Relaxed structures: Fd-3m Si(100) on Pnma Ca2GeO4(010)

4 cells of Si(100) on 1 of Ca2GeO4(010), with [001] along [001]; the film is strained by +4.5% and −3.6% in the plane and −0.1% along its normal. The learned potential PET-MAD placed the film on the substrate, for up to three pairs of terminations. DFT then relaxed up to 6 Å on each side of the interface, with the rest of the substrate held and the rest of the film rigid, and the same atoms of each slab alone.

The interface (Ca24Ge12H8O48Si68), relaxed in r2SCAN+rVV10:
160
Lattice="5.2371 0 0 0 11.3542 0 0 0 57.6" pbc="T T F"
O 3.812 9.83 6.816
Ca 4.988 0.56 6.861
O 4.711 2.891 7.273
O 4.401 6.026 8.021
O 1.135 10.409 8.116
Ge 5.043 4.382 8.232
Ca 5.108 8.162 8.237
Ge 2.886 10.291 8.223
O 1.52 4.49 8.394
O 3.558 0.561 8.495
Ca 2.704 2.634 8.632
O 3.619 9.378 9.564
O 4.139 3.944 9.748
Ca 2.712 5.812 9.719
Ca 5.197 11.231 10.021
O 1.077 7.643 10.189
O 1.396 1.783 10.274
O 3.982 1.031 11.623
Ge 2.241 1.061 11.645
Ca 5.233 3.231 11.622
O 1.18 5.205 11.559
Ge 0.38 6.785 11.583
O 3.871 6.766 11.595
Ca 2.645 8.812 11.656
O 1.508 10.787 11.655
O 1.487 1.864 13.015
O 1.132 7.541 13.015
Ca 0 0 13.308
Ca 2.619 5.677 13.308
O 4.105 3.813 13.6
O 3.75 9.49 13.6
O 3.729 0.528 15
Ca 2.577 2.505 15
O 1.386 4.622 15
Ge 4.877 4.583 15
O 4.126 6.205 15
Ca 0.042 8.182 15
O 1.232 10.299 15
Ge 2.979 10.26 15
O 4.105 3.813 16.4
O 3.75 9.49 16.4
Ca 0 0 16.692
Ca 2.619 5.677 16.692
O 1.487 1.864 16.985
O 1.132 7.541 16.985
Ge 2.258 1.094 18.385
O 4.005 1.055 18.385
Ca 5.195 3.172 18.385
O 1.111 5.149 18.385
O 3.851 6.732 18.385
Ge 0.36 6.771 18.385
Ca 2.66 8.849 18.385
O 1.508 10.826 18.385
O 1.487 1.864 19.785
O 1.132 7.541 19.785
Ca 0 0 20.077
Ca 2.619 5.677 20.077
O 4.105 3.813 20.369
O 3.75 9.49 20.369
Ge 4.877 4.611 21.737
Ca 0.045 8.2 21.732
O 3.743 0.504 21.794
Ca 2.581 2.47 21.784
O 1.382 4.641 21.785
O 4.12 6.226 21.758
O 1.233 10.286 21.779
Ge 2.976 10.258 21.766
O 4.086 3.871 23.132
O 3.755 9.421 23.125
Ca 2.641 5.666 23.472
Ca 5.198 11.275 23.615
O 1.429 1.841 23.706
O 1.115 7.505 23.744
O 3.977 1.245 25.011
Ca 5.203 3.139 24.959
Ge 2.278 1.064 25.069
Ge 0.344 6.712 25.1
Ca 2.696 8.895 25.056
O 1.649 10.804 25.074
O 1.175 5.159 25.226
O 3.854 6.698 25.255
O 1.507 2.011 26.397
O 1.229 7.562 26.449
Ca 2.581 5.695 27.004
Si 4.288 9.65 27.715
Si 4.492 3.802 27.884
Si 0.979 2.065 27.982
Si 0.705 7.933 28.056
Si 0.015 0.105 29.03
Si 0.011 5.805 29.113
Si 2.67 8.719 29.187
Si 2.73 3 29.259
Si 3.986 1.488 30.53
Si 1.418 4.489 30.542
Si 3.913 7.208 30.528
Si 1.38 10.174 30.512
Si 0.07 2.989 31.839
Si 0.062 8.677 31.832
Si 2.681 0.15 31.931
Si 2.686 5.836 31.95
Si 1.371 1.57 33.247
Si 3.989 4.409 33.247
Si 1.371 7.248 33.247
Si 3.989 10.086 33.247
Si 0.062 0.151 34.603
Si 2.68 2.99 34.603
Si 0.062 5.828 34.603
Si 2.68 8.667 34.603
Si 3.989 1.57 35.959
Si 1.371 4.409 35.959
Si 3.989 7.248 35.959
Si 1.371 10.086 35.959
Si 2.68 0.151 37.315
Si 0.062 2.99 37.315
Si 2.68 5.828 37.315
Si 0.062 8.667 37.315
Si 1.371 1.57 38.67
Si 3.989 4.409 38.67
Si 1.371 7.248 38.67
Si 3.989 10.086 38.67
Si 0.062 0.151 40.026
Si 2.68 2.99 40.026
Si 0.062 5.828 40.026
Si 2.68 8.667 40.026
Si 3.989 1.57 41.382
Si 1.371 4.409 41.382
Si 3.989 7.248 41.382
Si 1.371 10.086 41.382
Si 2.68 0.151 42.738
Si 0.062 2.99 42.738
Si 2.68 5.828 42.738
Si 0.062 8.667 42.738
Si 1.371 1.57 44.094
Si 3.989 4.409 44.094
Si 1.371 7.248 44.094
Si 3.989 10.086 44.094
Si 0.064 0.148 45.447
Si 2.682 2.987 45.447
Si 0.064 5.825 45.447
Si 2.682 8.664 45.447
Si 4.003 1.577 46.801
Si 1.385 4.415 46.801
Si 4.003 7.254 46.801
Si 1.385 10.092 46.801
Si 2.696 0.159 48.153
Si 0.077 2.997 48.153
Si 2.696 5.836 48.153
Si 0.077 8.674 48.153
Si 1.161 1.371 49.446
Si 3.779 4.21 49.446
Si 1.161 7.049 49.446
Si 3.779 9.887 49.446
H 0.062 0.418 49.724
H 2.681 3.256 49.724
H 0.062 6.095 49.724
H 2.681 8.933 49.724
H 1.647 1.751 50.797
H 4.266 4.589 50.797
H 1.647 7.428 50.797
H 4.266 10.266 50.797

The strained slab of Fd-3m Si(100) alone (H8Si68), relaxed in r2SCAN+rVV10:
76
Lattice="5.2371 0 0 0 11.3542 0 0 0 35.84" pbc="T T F"
Si 1.728 1.048 6.245
Si 1.727 6.725 6.243
Si 3.231 5.066 6.909
Si 3.231 10.742 6.908
Si 2.593 2.884 7.551
Si 2.593 8.56 7.551
Si 0.062 0.189 7.682
Si 0.062 5.866 7.682
Si 4.047 1.694 9.013
Si 1.338 4.387 8.996
Si 4.047 7.371 9.013
Si 1.339 10.064 8.995
Si 2.705 0.191 10.32
Si 2.705 5.868 10.32
Si 0.092 3.021 10.439
Si 0.092 8.698 10.439
Si 1.386 1.596 11.739
Si 4.005 4.434 11.739
Si 1.386 7.273 11.739
Si 4.005 10.111 11.739
Si 0.077 0.176 13.095
Si 2.696 3.015 13.095
Si 0.077 5.853 13.095
Si 2.696 8.692 13.095
Si 4.005 1.596 14.451
Si 1.386 4.434 14.451
Si 4.005 7.273 14.451
Si 1.386 10.111 14.451
Si 2.696 0.176 15.807
Si 0.077 3.015 15.807
Si 2.696 5.853 15.807
Si 0.077 8.692 15.807
Si 1.386 1.596 17.163
Si 4.005 4.434 17.163
Si 1.386 7.273 17.163
Si 4.005 10.111 17.163
Si 0.077 0.176 18.518
Si 2.696 3.015 18.518
Si 0.077 5.853 18.518
Si 2.696 8.692 18.518
Si 4.005 1.596 19.875
Si 1.386 4.434 19.875
Si 4.005 7.273 19.875
Si 1.386 10.111 19.875
Si 2.696 0.176 21.23
Si 0.077 3.015 21.23
Si 2.696 5.853 21.23
Si 0.077 8.692 21.23
Si 1.386 1.596 22.586
Si 4.005 4.434 22.586
Si 1.386 7.273 22.586
Si 4.005 10.111 22.586
Si 0.079 0.173 23.939
Si 2.698 3.012 23.939
Si 0.079 5.85 23.939
Si 2.698 8.689 23.939
Si 4.019 1.602 25.293
Si 1.4 4.441 25.293
Si 4.019 7.279 25.293
Si 1.4 10.118 25.293
Si 2.711 0.184 26.645
Si 0.093 3.022 26.645
Si 2.711 5.861 26.645
Si 0.093 8.7 26.645
Si 1.176 1.397 27.938
Si 3.795 4.235 27.938
Si 1.176 7.074 27.938
Si 3.795 9.912 27.938
H 0.077 0.443 28.216
H 2.696 3.282 28.216
H 0.077 6.12 28.216
H 2.696 8.959 28.216
H 1.663 1.776 29.289
H 4.281 4.614 29.289
H 1.663 7.453 29.289
H 4.281 10.292 29.289
